Relaxed structures from a DFT study of these cases:
- p-toluidine adsorbed on bare TiN(100)
- the reaction toluidine → C7H8N* + H* (by N-H scission, with the H going to the surface's N; toluidine = p-toluidine) on bare TiN(100)
- the reaction toluidine → C7H8N* + H* (by C-H scission, with the H going to the surface's N; toluidine = p-toluidine) on bare TiN(100)
- the reaction toluidine → C7H8N* + H* (by C-H scission, on the surface's metal atoms; toluidine = p-toluidine) on bare TiN(100)

They can include metastable forms and reference structures, such as a clean host or a free molecule. Learned potentials proposed many of the starting structures, and made any amorphous part.

A slab (C7H9N53Ti52), relaxed in r2SCAN+rVV10 with the first 52 atoms held:
121
Lattice="10.77 0 0 0 10.77 0 0 0 27.5" pbc="T T F"
N 0 0 6
Ti 2.071 0.414 6
N 4.142 0.828 6
Ti 6.214 1.243 6
N 8.285 1.657 6
Ti 10.356 2.071 6
N 1.657 2.485 6
Ti 3.728 2.9 6
N 5.799 3.314 6
Ti 7.87 3.728 6
N 9.942 4.142 6
Ti 1.243 4.557 6
N 3.314 4.971 6
Ti 5.385 5.385 6
N 7.456 5.799 6
Ti 9.527 6.214 6
N 0.828 6.628 6
Ti 2.9 7.042 6
N 4.971 7.456 6
Ti 7.042 7.87 6
N 9.113 8.285 6
Ti 0.414 8.699 6
N 2.485 9.113 6
Ti 4.557 9.527 6
N 6.628 9.942 6
Ti 8.699 10.356 6
Ti 0 0 8.112
N 2.071 0.414 8.112
Ti 4.142 0.828 8.112
N 6.214 1.243 8.112
Ti 8.285 1.657 8.112
N 10.356 2.071 8.112
Ti 1.657 2.485 8.112
N 3.728 2.9 8.112
Ti 5.799 3.314 8.112
N 7.87 3.728 8.112
Ti 9.942 4.142 8.112
N 1.243 4.557 8.112
Ti 3.314 4.971 8.112
N 5.385 5.385 8.112
Ti 7.456 5.799 8.112
N 9.527 6.214 8.112
Ti 0.828 6.628 8.112
N 2.9 7.042 8.112
Ti 4.971 7.456 8.112
N 7.042 7.87 8.112
Ti 9.113 8.285 8.112
N 0.414 8.699 8.112
Ti 2.485 9.113 8.112
N 4.557 9.527 8.112
Ti 6.628 9.942 8.112
N 8.699 10.356 8.112
Ti 2.057 0.412 10.238
N 4.139 0.827 10.245
Ti 6.215 1.239 10.227
N 8.286 1.656 10.238
Ti 10.359 2.054 10.239
N 1.657 2.484 10.242
Ti 3.729 2.899 10.225
N 5.8 3.314 10.241
Ti 7.871 3.73 10.222
N 9.943 4.139 10.244
Ti 1.243 4.553 10.224
N 3.314 4.971 10.24
Ti 5.386 5.388 10.229
N 7.457 5.801 10.24
Ti 9.527 6.222 10.23
N 0.827 6.63 10.244
Ti 2.898 7.042 10.226
N 4.971 7.458 10.238
Ti 7.048 7.877 10.232
N 9.113 8.285 10.244
Ti 0.404 8.712 10.243
N 2.484 9.113 10.244
Ti 4.559 9.528 10.227
N 6.631 9.942 10.242
Ti 8.712 10.35 10.232
N 0 10.768 10.239
Ti 4.145 0.828 12.239
Ti 8.277 1.661 12.228
Ti 1.661 2.489 12.236
Ti 5.798 3.315 12.236
Ti 9.941 4.144 12.237
Ti 3.316 4.973 12.235
Ti 7.457 5.794 12.232
Ti 0.83 6.625 12.235
Ti 4.975 7.459 12.236
Ti 2.492 9.109 12.234
Ti 10.768 0.001 12.307
Ti 9.103 8.276 12.271
Ti 6.628 9.946 12.251
N 8.692 10.356 12.32
N 2.079 0.417 12.405
N 6.212 1.247 12.395
N 10.352 2.082 12.402
N 3.729 2.902 12.394
N 7.869 3.729 12.395
N 1.246 4.556 12.393
N 5.386 5.386 12.398
N 9.53 6.206 12.398
N 2.901 7.04 12.394
N 7.033 7.867 12.357
N 0.425 8.69 12.39
N 4.556 9.527 12.397
N 10.624 10.751 14.675
H 10.637 0.96 14.937
H 5.755 6.996 15.024
H 10.348 8.131 15.014
H 0.702 10.296 14.993
H 4.881 8.539 15.116
C 9.421 8.684 15.12
C 9.442 10.081 15.077
C 8.256 0.015 15.248
H 8.261 1.102 15.219
H 8.218 6.925 15.319
C 8.215 8.01 15.293
C 7.004 8.702 15.405
C 7.05 10.096 15.39
C 5.708 7.962 15.538
H 6.129 10.663 15.487
H 5.465 7.755 16.585

A slab (C7H9N53Ti52), relaxed in r2SCAN+rVV10 with the first 52 atoms held:
121
Lattice="10.77 0 0 0 10.77 0 0 0 27.5" pbc="T T F"
N 0 0 6
Ti 2.071 0.414 6
N 4.142 0.828 6
Ti 6.214 1.243 6
N 8.285 1.657 6
Ti 10.356 2.071 6
N 1.657 2.485 6
Ti 3.728 2.9 6
N 5.799 3.314 6
Ti 7.87 3.728 6
N 9.942 4.142 6
Ti 1.243 4.557 6
N 3.314 4.971 6
Ti 5.385 5.385 6
N 7.456 5.799 6
Ti 9.527 6.214 6
N 0.828 6.628 6
Ti 2.9 7.042 6
N 4.971 7.456 6
Ti 7.042 7.87 6
N 9.113 8.285 6
Ti 0.414 8.699 6
N 2.485 9.113 6
Ti 4.557 9.527 6
N 6.628 9.942 6
Ti 8.699 10.356 6
Ti 0 0 8.112
N 2.071 0.414 8.112
Ti 4.142 0.828 8.112
N 6.214 1.243 8.112
Ti 8.285 1.657 8.112
N 10.356 2.071 8.112
Ti 1.657 2.485 8.112
N 3.728 2.9 8.112
Ti 5.799 3.314 8.112
N 7.87 3.728 8.112
Ti 9.942 4.142 8.112
N 1.243 4.557 8.112
Ti 3.314 4.971 8.112
N 5.385 5.385 8.112
Ti 7.456 5.799 8.112
N 9.527 6.214 8.112
Ti 0.828 6.628 8.112
N 2.9 7.042 8.112
Ti 4.971 7.456 8.112
N 7.042 7.87 8.112
Ti 9.113 8.285 8.112
N 0.414 8.699 8.112
Ti 2.485 9.113 8.112
N 4.557 9.527 8.112
Ti 6.628 9.942 8.112
N 8.699 10.356 8.112
N 0 0.001 10.24
Ti 2.072 0.416 10.225
N 4.142 0.83 10.244
Ti 6.211 1.257 10.238
N 8.283 1.657 10.242
Ti 10.352 2.072 10.224
N 1.66 2.487 10.244
Ti 3.741 2.911 10.244
N 5.798 3.314 10.239
Ti 7.853 3.726 10.238
N 9.939 4.142 10.244
Ti 1.252 4.557 10.23
N 3.314 4.971 10.242
Ti 5.379 5.372 10.232
N 7.455 5.798 10.238
Ti 9.528 6.213 10.221
N 0.83 6.627 10.24
Ti 2.907 7.036 10.233
N 4.972 7.454 10.242
Ti 7.038 7.868 10.227
N 9.113 8.284 10.241
Ti 0.418 8.699 10.228
N 2.488 9.112 10.238
Ti 4.557 9.525 10.228
N 6.627 9.944 10.245
Ti 8.699 10.355 10.225
Ti 4.138 0.822 12.235
Ti 8.289 1.653 12.236
Ti 1.653 2.484 12.235
Ti 9.943 4.143 12.236
Ti 7.46 5.807 12.228
Ti 0.823 6.627 12.231
Ti 9.114 8.286 12.235
Ti 2.488 9.109 12.236
Ti 6.628 9.94 12.239
Ti 0.003 10.768 12.235
Ti 5.801 3.317 12.307
Ti 3.306 4.981 12.271
N 5.385 5.393 12.319
Ti 4.975 7.456 12.253
N 2.069 0.413 12.395
N 6.216 1.235 12.405
N 10.356 2.069 12.393
N 3.719 2.888 12.39
N 7.881 3.732 12.401
N 1.235 4.554 12.398
N 9.528 6.215 12.394
N 2.896 7.051 12.357
N 7.047 7.872 12.394
N 0.415 8.698 12.399
N 4.556 9.528 12.398
N 8.701 10.355 12.393
N 5.782 3.468 14.674
H 6.761 3.458 14.936
H 5.329 2.62 14.994
H 3.162 3.737 15.017
H 2.032 8.341 14.997
C 5.11 4.649 15.073
C 3.713 4.666 15.121
C 5.81 5.838 15.24
H 6.897 5.837 15.206
H 3.57 9.213 15.165
H 1.95 5.863 15.329
C 3.035 5.869 15.298
C 5.118 7.042 15.384
C 3.724 7.082 15.408
H 5.681 7.965 15.478
C 2.98 8.376 15.546
H 2.733 8.592 16.59

A slab (C7H9N53Ti52), relaxed in r2SCAN+rVV10 with the first 52 atoms held:
121
Lattice="10.77 0 0 0 10.77 0 0 0 27.5" pbc="T T F"
N 0 0 6
Ti 2.071 0.414 6
N 4.142 0.828 6
Ti 6.214 1.243 6
N 8.285 1.657 6
Ti 10.356 2.071 6
N 1.657 2.485 6
Ti 3.728 2.9 6
N 5.799 3.314 6
Ti 7.87 3.728 6
N 9.942 4.142 6
Ti 1.243 4.557 6
N 3.314 4.971 6
Ti 5.385 5.385 6
N 7.456 5.799 6
Ti 9.527 6.214 6
N 0.828 6.628 6
Ti 2.9 7.042 6
N 4.971 7.456 6
Ti 7.042 7.87 6
N 9.113 8.285 6
Ti 0.414 8.699 6
N 2.485 9.113 6
Ti 4.557 9.527 6
N 6.628 9.942 6
Ti 8.699 10.356 6
Ti 0 0 8.112
N 2.071 0.414 8.112
Ti 4.142 0.828 8.112
N 6.214 1.243 8.112
Ti 8.285 1.657 8.112
N 10.356 2.071 8.112
Ti 1.657 2.485 8.112
N 3.728 2.9 8.112
Ti 5.799 3.314 8.112
N 7.87 3.728 8.112
Ti 9.942 4.142 8.112
N 1.243 4.557 8.112
Ti 3.314 4.971 8.112
N 5.385 5.385 8.112
Ti 7.456 5.799 8.112
N 9.527 6.214 8.112
Ti 0.828 6.628 8.112
N 2.9 7.042 8.112
Ti 4.971 7.456 8.112
N 7.042 7.87 8.112
Ti 9.113 8.285 8.112
N 0.414 8.699 8.112
Ti 2.485 9.113 8.112
N 4.557 9.527 8.112
Ti 6.628 9.942 8.112
N 8.699 10.356 8.112
Ti 2.055 0.411 10.238
N 4.139 0.827 10.242
Ti 6.217 1.244 10.223
N 8.287 1.656 10.244
Ti 10.359 2.057 10.239
N 1.656 2.485 10.243
Ti 3.727 2.898 10.225
N 5.8 3.314 10.241
Ti 7.875 3.732 10.226
N 9.943 4.141 10.241
Ti 1.239 4.557 10.23
N 3.312 4.97 10.242
Ti 5.383 5.386 10.223
N 7.457 5.801 10.24
Ti 9.531 6.224 10.231
N 0.828 6.63 10.242
Ti 2.896 7.041 10.229
N 4.971 7.458 10.241
Ti 7.048 7.873 10.234
N 9.112 8.285 10.243
Ti 0.404 8.708 10.231
N 2.484 9.113 10.238
Ti 4.557 9.528 10.221
N 6.632 9.943 10.243
Ti 8.716 10.351 10.246
N -0.001 10.769 10.24
Ti 4.145 0.829 12.234
Ti 8.278 1.663 12.235
Ti 1.66 2.49 12.236
Ti 5.796 3.316 12.236
Ti 9.943 4.146 12.238
Ti 3.315 4.973 12.237
Ti 7.451 5.797 12.231
Ti 4.972 7.458 12.236
Ti 2.491 9.108 12.228
Ti 6.624 9.942 12.235
Ti 0.832 6.63 12.253
Ti 9.11 8.272 12.272
N 0.418 8.693 12.319
Ti 0.004 10.769 12.308
N 2.083 0.415 12.402
N 6.211 1.246 12.393
N 10.354 2.078 12.407
N 3.73 2.902 12.394
N 7.868 3.73 12.398
N 1.246 4.556 12.399
N 5.384 5.385 12.394
N 9.527 6.204 12.357
N 2.904 7.043 12.393
N 7.035 7.87 12.399
N 4.558 9.527 12.393
N 8.686 10.363 12.392
N 0.044 10.613 14.679
H 0.944 0.229 14.942
H 10.07 0.449 15.002
H 9.242 4.669 14.971
H 8.502 9.355 15.028
C 9.368 8.709 15.127
C 10.65 9.262 15.074
H 0.225 4.459 15.174
C 0.985 8.433 15.234
H 1.988 8.851 15.196
H 8.201 6.926 15.338
C 9.205 7.337 15.303
C 10.308 6.483 15.406
C 0.809 7.055 15.376
C 10.119 5.001 15.54
H 1.685 6.419 15.462
H 9.953 4.705 16.581

A slab (C7H9N53Ti52), relaxed in r2SCAN+rVV10 with the first 52 atoms held:
121
Lattice="10.77 0 0 0 10.77 0 0 0 27.5" pbc="T T F"
N 0 0 6
Ti 2.071 0.414 6
N 4.142 0.828 6
Ti 6.214 1.243 6
N 8.285 1.657 6
Ti 10.356 2.071 6
N 1.657 2.485 6
Ti 3.728 2.9 6
N 5.799 3.314 6
Ti 7.87 3.728 6
N 9.942 4.142 6
Ti 1.243 4.557 6
N 3.314 4.971 6
Ti 5.385 5.385 6
N 7.456 5.799 6
Ti 9.527 6.214 6
N 0.828 6.628 6
Ti 2.9 7.042 6
N 4.971 7.456 6
Ti 7.042 7.87 6
N 9.113 8.285 6
Ti 0.414 8.699 6
N 2.485 9.113 6
Ti 4.557 9.527 6
N 6.628 9.942 6
Ti 8.699 10.356 6
Ti 0 0 8.112
N 2.071 0.414 8.112
Ti 4.142 0.828 8.112
N 6.214 1.243 8.112
Ti 8.285 1.657 8.112
N 10.356 2.071 8.112
Ti 1.657 2.485 8.112
N 3.728 2.9 8.112
Ti 5.799 3.314 8.112
N 7.87 3.728 8.112
Ti 9.942 4.142 8.112
N 1.243 4.557 8.112
Ti 3.314 4.971 8.112
N 5.385 5.385 8.112
Ti 7.456 5.799 8.112
N 9.527 6.214 8.112
Ti 0.828 6.628 8.112
N 2.9 7.042 8.112
Ti 4.971 7.456 8.112
N 7.042 7.87 8.112
Ti 9.113 8.285 8.112
N 0.414 8.699 8.112
Ti 2.485 9.113 8.112
N 4.557 9.527 8.112
Ti 6.628 9.942 8.112
N 8.699 10.356 8.112
N 0.003 0.001 10.243
Ti 2.088 0.418 10.238
N 4.143 0.83 10.239
Ti 6.196 1.248 10.246
N 8.28 1.655 10.243
Ti 10.356 2.071 10.221
N 1.659 2.486 10.238
Ti 3.739 2.891 10.232
N 5.8 3.314 10.243
Ti 7.864 3.725 10.233
N 9.941 4.141 10.241
Ti 1.247 4.557 10.229
N 3.315 4.969 10.241
Ti 5.381 5.374 10.231
N 7.455 5.798 10.24
Ti 9.529 6.213 10.223
N 0.831 6.628 10.242
Ti 2.903 7.042 10.23
N 4.97 7.457 10.241
Ti 7.038 7.867 10.227
N 9.112 8.284 10.24
Ti 0.415 8.7 10.225
N 2.486 9.114 10.243
Ti 4.554 9.542 10.238
N 6.625 9.942 10.243
Ti 8.695 10.355 10.222
Ti 10.767 0 12.235
Ti 8.288 1.657 12.235
Ti 1.651 2.49 12.229
Ti 9.941 4.141 12.235
Ti 7.461 5.801 12.231
Ti 0.828 6.626 12.236
Ti 4.97 7.453 12.238
Ti 9.116 8.283 12.236
Ti 2.482 9.109 12.236
Ti 6.634 9.936 12.234
Ti 4.139 0.829 12.306
N 3.725 2.906 12.32
Ti 5.802 3.326 12.272
Ti 3.31 4.969 12.252
N 2.059 0.413 12.4
N 6.227 1.236 12.39
N 10.354 2.071 12.394
N 7.878 3.729 12.397
N 1.239 4.556 12.393
N 5.385 5.395 12.357
N 9.529 6.214 12.394
N 2.896 7.043 12.398
N 7.044 7.868 12.399
N 0.412 8.698 12.393
N 4.558 9.52 12.405
N 8.701 10.353 12.393
N 4.088 0.972 14.68
H 3.185 0.59 14.936
H 4.828 0.361 15.006
H 6.404 2.222 15.024
H 5.679 6.91 14.983
C 4.257 2.321 15.078
C 5.541 2.871 15.126
H 2.15 2.736 15.206
C 3.154 3.152 15.241
H 3.927 7.126 15.188
C 5.708 4.242 15.302
H 6.713 4.65 15.335
C 3.334 4.53 15.383
C 4.607 5.098 15.411
H 2.46 5.168 15.473
C 4.801 6.579 15.55
H 4.969 6.868 16.592

A slab (C7H9N53Ti52), relaxed in r2SCAN+rVV10 with the first 52 atoms held:
121
Lattice="10.77 0 0 0 10.77 0 0 0 27.5" pbc="T T F"
N 0 0 6
Ti 2.071 0.414 6
N 4.142 0.828 6
Ti 6.214 1.243 6
N 8.285 1.657 6
Ti 10.356 2.071 6
N 1.657 2.485 6
Ti 3.728 2.9 6
N 5.799 3.314 6
Ti 7.87 3.728 6
N 9.942 4.142 6
Ti 1.243 4.557 6
N 3.314 4.971 6
Ti 5.385 5.385 6
N 7.456 5.799 6
Ti 9.527 6.214 6
N 0.828 6.628 6
Ti 2.9 7.042 6
N 4.971 7.456 6
Ti 7.042 7.87 6
N 9.113 8.285 6
Ti 0.414 8.699 6
N 2.485 9.113 6
Ti 4.557 9.527 6
N 6.628 9.942 6
Ti 8.699 10.356 6
Ti 0 0 8.112
N 2.071 0.414 8.112
Ti 4.142 0.828 8.112
N 6.214 1.243 8.112
Ti 8.285 1.657 8.112
N 10.356 2.071 8.112
Ti 1.657 2.485 8.112
N 3.728 2.9 8.112
Ti 5.799 3.314 8.112
N 7.87 3.728 8.112
Ti 9.942 4.142 8.112
N 1.243 4.557 8.112
Ti 3.314 4.971 8.112
N 5.385 5.385 8.112
Ti 7.456 5.799 8.112
N 9.527 6.214 8.112
Ti 0.828 6.628 8.112
N 2.9 7.042 8.112
Ti 4.971 7.456 8.112
N 7.042 7.87 8.112
Ti 9.113 8.285 8.112
N 0.414 8.699 8.112
Ti 2.485 9.113 8.112
N 4.557 9.527 8.112
Ti 6.628 9.942 8.112
N 8.699 10.356 8.112
Ti 2.072 0.414 10.225
N 4.143 0.828 10.24
Ti 6.214 1.244 10.221
N 8.285 1.655 10.244
Ti 10.355 2.068 10.224
N 1.656 2.486 10.24
Ti 3.728 2.903 10.229
N 5.8 3.316 10.24
Ti 7.87 3.737 10.23
N 9.941 4.145 10.244
Ti 1.242 4.557 10.226
N 3.315 4.973 10.238
Ti 5.39 5.392 10.233
N 7.456 5.799 10.242
Ti 9.517 6.227 10.244
N 0.827 6.628 10.245
Ti 2.902 7.042 10.228
N 4.973 7.457 10.242
Ti 7.055 7.864 10.231
N 9.113 8.283 10.239
Ti 0.4 8.696 10.238
N 2.483 9.112 10.246
Ti 4.559 9.523 10.227
N 6.629 9.94 10.238
Ti 8.702 10.339 10.238
N 0 10.768 10.242
Ti 0.004 0.004 12.236
Ti 4.141 0.83 12.234
Ti 8.285 1.659 12.236
Ti 1.659 2.488 12.235
Ti 5.8 3.308 12.231
Ti 9.943 4.139 12.235
Ti 3.318 4.973 12.236
Ti 0.834 6.623 12.235
Ti 2.488 9.113 12.239
Ti 6.62 9.946 12.229
Ti 7.446 5.79 12.27
Ti 4.972 7.461 12.253
N 7.035 7.87 12.318
Ti 9.11 8.287 12.307
N 2.072 0.416 12.393
N 6.212 1.243 12.394
N 10.359 2.071 12.393
N 3.729 2.9 12.399
N 7.873 3.721 12.398
N 1.244 4.555 12.395
N 5.376 5.381 12.355
N 9.539 6.205 12.39
N 2.899 7.042 12.398
N 0.422 8.701 12.406
N 4.555 9.532 12.394
N 8.695 10.366 12.401
N 8.952 8.271 14.676
H 4.072 4.534 14.938
H 8.958 9.251 14.933
H 8.686 5.651 15.019
H 9.8 7.821 15.003
C 7.756 6.2 15.12
C 7.77 7.597 15.071
H 3.203 6.063 15.187
C 6.58 8.295 15.235
H 6.578 9.382 15.202
H 6.562 4.434 15.322
C 6.554 5.519 15.291
C 5.339 6.206 15.396
C 5.376 7.6 15.374
C 4.047 5.458 15.527
H 4.452 8.161 15.465
H 3.852 5.165 16.564

A slab (C7H9N53Ti52), relaxed in r2SCAN+rVV10 with the first 52 atoms held:
121
Lattice="10.77 0 0 0 10.77 0 0 0 27.5" pbc="T T F"
N 0 0 6
Ti 2.071 0.414 6
N 4.142 0.828 6
Ti 6.214 1.243 6
N 8.285 1.657 6
Ti 10.356 2.071 6
N 1.657 2.485 6
Ti 3.728 2.9 6
N 5.799 3.314 6
Ti 7.87 3.728 6
N 9.942 4.142 6
Ti 1.243 4.557 6
N 3.314 4.971 6
Ti 5.385 5.385 6
N 7.456 5.799 6
Ti 9.527 6.214 6
N 0.828 6.628 6
Ti 2.9 7.042 6
N 4.971 7.456 6
Ti 7.042 7.87 6
N 9.113 8.285 6
Ti 0.414 8.699 6
N 2.485 9.113 6
Ti 4.557 9.527 6
N 6.628 9.942 6
Ti 8.699 10.356 6
Ti 0 0 8.112
N 2.071 0.414 8.112
Ti 4.142 0.828 8.112
N 6.214 1.243 8.112
Ti 8.285 1.657 8.112
N 10.356 2.071 8.112
Ti 1.657 2.485 8.112
N 3.728 2.9 8.112
Ti 5.799 3.314 8.112
N 7.87 3.728 8.112
Ti 9.942 4.142 8.112
N 1.243 4.557 8.112
Ti 3.314 4.971 8.112
N 5.385 5.385 8.112
Ti 7.456 5.799 8.112
N 9.527 6.214 8.112
Ti 0.828 6.628 8.112
N 2.9 7.042 8.112
Ti 4.971 7.456 8.112
N 7.042 7.87 8.112
Ti 9.113 8.285 8.112
N 0.414 8.699 8.112
Ti 2.485 9.113 8.112
N 4.557 9.527 8.112
Ti 6.628 9.942 8.112
N 8.699 10.356 8.112
Ti 2.071 0.414 10.221
N 4.142 0.828 10.241
Ti 6.213 1.241 10.223
N 8.285 1.658 10.24
Ti 10.355 2.075 10.223
N 1.656 2.489 10.243
Ti 3.726 2.905 10.232
N 5.798 3.315 10.24
Ti 7.867 3.732 10.227
N 9.943 4.145 10.243
Ti 1.247 4.573 10.245
N 3.314 4.97 10.243
Ti 5.375 5.389 10.231
N 7.457 5.801 10.241
Ti 9.542 6.217 10.239
N 0.83 6.627 10.239
Ti 2.892 7.032 10.231
N 4.97 7.455 10.241
Ti 7.042 7.867 10.23
N 9.114 8.284 10.243
Ti 0.419 8.683 10.238
N 2.486 9.111 10.238
Ti 4.558 9.523 10.229
N 6.629 9.94 10.242
Ti 8.701 10.355 10.225
N 0.002 10.767 10.243
Ti 0.001 0.004 12.236
Ti 4.142 0.829 12.236
Ti 8.283 1.655 12.235
Ti 1.657 2.482 12.234
Ti 5.801 3.31 12.231
Ti 9.936 4.136 12.235
Ti 7.453 5.801 12.238
Ti 9.109 8.288 12.236
Ti 2.491 9.119 12.229
Ti 6.626 9.942 12.236
Ti 3.326 4.967 12.271
Ti 0.831 6.629 12.307
N 2.906 7.045 12.319
Ti 4.969 7.459 12.253
N 2.072 0.416 12.395
N 6.214 1.242 12.394
N 10.354 2.069 12.394
N 3.73 2.892 12.397
N 7.868 3.725 12.399
N 1.237 4.543 12.39
N 5.395 5.385 12.356
N 9.52 6.212 12.406
N 7.044 7.874 12.398
N 0.414 8.711 12.402
N 4.556 9.531 12.394
N 8.698 10.358 12.392
N 0.97 6.675 14.678
H 6.919 5.134 14.942
H 0.583 7.577 14.932
H 2.232 4.365 15.025
H 0.362 5.933 15.005
C 2.876 5.233 15.124
C 2.32 6.514 15.075
H 7.122 6.88 15.199
C 3.145 7.621 15.237
H 2.722 8.623 15.203
H 4.663 4.071 15.331
C 4.248 5.073 15.297
C 5.1 6.18 15.4
C 4.524 7.449 15.376
C 6.581 5.992 15.534
H 5.157 8.326 15.465
H 6.871 5.794 16.57

A slab (C7H9N53Ti52), relaxed in r2SCAN+rVV10 with the first 52 atoms held:
121
Lattice="10.77 0 0 0 10.77 0 0 0 27.5" pbc="T T F"
N 0 0 6
Ti 2.071 0.414 6
N 4.142 0.828 6
Ti 6.214 1.243 6
N 8.285 1.657 6
Ti 10.356 2.071 6
N 1.657 2.485 6
Ti 3.728 2.9 6
N 5.799 3.314 6
Ti 7.87 3.728 6
N 9.942 4.142 6
Ti 1.243 4.557 6
N 3.314 4.971 6
Ti 5.385 5.385 6
N 7.456 5.799 6
Ti 9.527 6.214 6
N 0.828 6.628 6
Ti 2.9 7.042 6
N 4.971 7.456 6
Ti 7.042 7.87 6
N 9.113 8.285 6
Ti 0.414 8.699 6
N 2.485 9.113 6
Ti 4.557 9.527 6
N 6.628 9.942 6
Ti 8.699 10.356 6
Ti 0 0 8.112
N 2.071 0.414 8.112
Ti 4.142 0.828 8.112
N 6.214 1.243 8.112
Ti 8.285 1.657 8.112
N 10.356 2.071 8.112
Ti 1.657 2.485 8.112
N 3.728 2.9 8.112
Ti 5.799 3.314 8.112
N 7.87 3.728 8.112
Ti 9.942 4.142 8.112
N 1.243 4.557 8.112
Ti 3.314 4.971 8.112
N 5.385 5.385 8.112
Ti 7.456 5.799 8.112
N 9.527 6.214 8.112
Ti 0.828 6.628 8.112
N 2.9 7.042 8.112
Ti 4.971 7.456 8.112
N 7.042 7.87 8.112
Ti 9.113 8.285 8.112
N 0.414 8.699 8.112
Ti 2.485 9.113 8.112
N 4.557 9.527 8.112
Ti 6.628 9.942 8.112
N 8.699 10.356 8.112
Ti 2.052 0.404 10.235
N 4.14 0.826 10.239
Ti 6.222 1.237 10.224
N 8.284 1.658 10.243
Ti 10.352 2.052 10.229
N 1.658 2.485 10.241
Ti 3.734 2.893 10.22
N 5.801 3.311 10.236
Ti 7.87 3.72 10.224
N 9.942 4.137 10.237
Ti 1.245 4.561 10.229
N 3.316 4.969 10.236
Ti 5.386 5.383 10.216
N 7.458 5.798 10.237
Ti 9.529 6.22 10.228
N 0.825 6.633 10.242
Ti 2.891 7.045 10.228
N 4.973 7.456 10.238
Ti 7.049 7.878 10.233
N 9.114 8.288 10.237
Ti 0.408 8.715 10.231
N 2.485 9.112 10.242
Ti 4.555 9.529 10.235
N 6.631 9.942 10.242
Ti 8.719 10.366 10.227
N 0.001 0.001 10.262
Ti 4.15 0.839 12.238
Ti 1.676 2.508 12.234
Ti 5.798 3.314 12.229
Ti 9.931 4.125 12.229
Ti 3.332 4.968 12.232
Ti 7.457 5.781 12.231
Ti 0.839 6.535 12.234
Ti 4.994 7.445 12.233
Ti 9.021 8.269 12.234
Ti 2.579 9.117 12.233
N 6.205 1.25 12.347
Ti 8.255 1.662 12.279
Ti 6.61 9.949 12.268
N 8.696 10.355 12.276
Ti 10.756 0.116 12.386
N 2.077 0.415 12.386
N 10.357 2.09 12.382
N 3.735 2.902 12.392
N 7.864 3.733 12.388
N 1.25 4.55 12.405
N 5.386 5.38 12.387
N 9.525 6.207 12.393
N 2.905 7.035 12.388
N 7.037 7.859 12.392
N 4.561 9.526 12.405
N 0.427 8.645 12.503
H 0.37 8.937 13.498
N 10.607 10.651 14.533
H 0.389 0.677 14.848
C 9.298 0.036 14.936
H 4.615 1.315 14.912
H 8.893 8.693 14.981
C 8.449 9.688 15.043
C 8.687 1.301 15.128
H 9.314 2.189 15.116
C 7.072 9.826 15.21
H 4.453 10.339 15.206
C 6.47 0.311 15.337
C 7.316 1.426 15.324
H 6.456 8.933 15.268
C 4.989 0.47 15.508
H 6.89 2.417 15.456
H 4.716 0.687 16.545

A slab (C7H9N53Ti52), relaxed in r2SCAN+rVV10 with the first 52 atoms held:
121
Lattice="10.77 0 0 0 10.77 0 0 0 27.5" pbc="T T F"
N 0 0 6
Ti 2.071 0.414 6
N 4.142 0.828 6
Ti 6.214 1.243 6
N 8.285 1.657 6
Ti 10.356 2.071 6
N 1.657 2.485 6
Ti 3.728 2.9 6
N 5.799 3.314 6
Ti 7.87 3.728 6
N 9.942 4.142 6
Ti 1.243 4.557 6
N 3.314 4.971 6
Ti 5.385 5.385 6
N 7.456 5.799 6
Ti 9.527 6.214 6
N 0.828 6.628 6
Ti 2.9 7.042 6
N 4.971 7.456 6
Ti 7.042 7.87 6
N 9.113 8.285 6
Ti 0.414 8.699 6
N 2.485 9.113 6
Ti 4.557 9.527 6
N 6.628 9.942 6
Ti 8.699 10.356 6
Ti 0 0 8.112
N 2.071 0.414 8.112
Ti 4.142 0.828 8.112
N 6.214 1.243 8.112
Ti 8.285 1.657 8.112
N 10.356 2.071 8.112
Ti 1.657 2.485 8.112
N 3.728 2.9 8.112
Ti 5.799 3.314 8.112
N 7.87 3.728 8.112
Ti 9.942 4.142 8.112
N 1.243 4.557 8.112
Ti 3.314 4.971 8.112
N 5.385 5.385 8.112
Ti 7.456 5.799 8.112
N 9.527 6.214 8.112
Ti 0.828 6.628 8.112
N 2.9 7.042 8.112
Ti 4.971 7.456 8.112
N 7.042 7.87 8.112
Ti 9.113 8.285 8.112
N 0.414 8.699 8.112
Ti 2.485 9.113 8.112
N 4.557 9.527 8.112
Ti 6.628 9.942 8.112
N 8.699 10.356 8.112
N 10.767 0 10.238
Ti 2.069 0.42 10.233
N 4.139 0.832 10.243
Ti 6.207 1.254 10.223
N 8.281 1.664 10.244
Ti 10.354 2.098 10.221
N 1.654 2.489 10.249
Ti 3.716 2.904 10.239
N 5.802 3.319 10.248
Ti 7.886 3.762 10.237
Ti 1.217 4.564 10.219
N 3.318 4.973 10.246
Ti 5.42 5.389 10.228
N 7.461 5.798 10.242
Ti 9.516 6.185 10.249
N 0.823 6.625 10.242
Ti 2.892 7.036 10.237
N 4.971 7.454 10.245
Ti 7.051 7.837 10.229
N 9.114 8.278 10.243
Ti 0.416 8.677 10.232
N 2.484 9.111 10.243
Ti 4.556 9.527 10.23
N 6.627 9.938 10.241
Ti 8.696 10.354 10.224
N 9.941 4.142 10.271
Ti 4.137 0.838 12.241
Ti 8.277 1.653 12.232
Ti 5.796 3.32 12.247
N 1.28 4.576 12.243
Ti 3.317 4.969 12.241
Ti 4.976 7.452 12.242
Ti 9.102 8.295 12.233
Ti 2.486 9.115 12.238
Ti 6.623 9.949 12.23
Ti 10.766 10.763 12.224
N 10.336 2.049 12.309
Ti 1.651 2.488 12.288
N 9.52 6.212 12.345
Ti 0.836 6.637 12.322
N 2.064 0.413 12.39
N 6.208 1.244 12.389
N 3.729 2.906 12.393
N 7.877 3.714 12.39
N 5.382 5.385 12.364
N 2.91 7.046 12.398
N 7.038 7.888 12.358
N 0.408 8.705 12.395
N 4.556 9.53 12.39
N 8.692 10.356 12.389
Ti 9.959 4.114 12.452
Ti 7.473 5.797 12.474
H 7.502 5.88 14.239
C 0.226 3.912 14.493
H 0.22 1.764 14.637
N 0.52 6.336 14.571
H 10.275 6.403 14.622
C 0.755 2.673 14.905
C 0.937 5.023 14.99
H 0.933 7.06 15.149
H 2.092 0.397 15.299
C 1.937 2.512 15.65
C 2.112 4.911 15.721
C 2.426 1.143 16.025
C 2.629 3.655 16.033
H 2.646 5.805 16.035
H 3.517 1.108 16.074
H 3.561 3.575 16.583
H 2.048 0.843 17.007
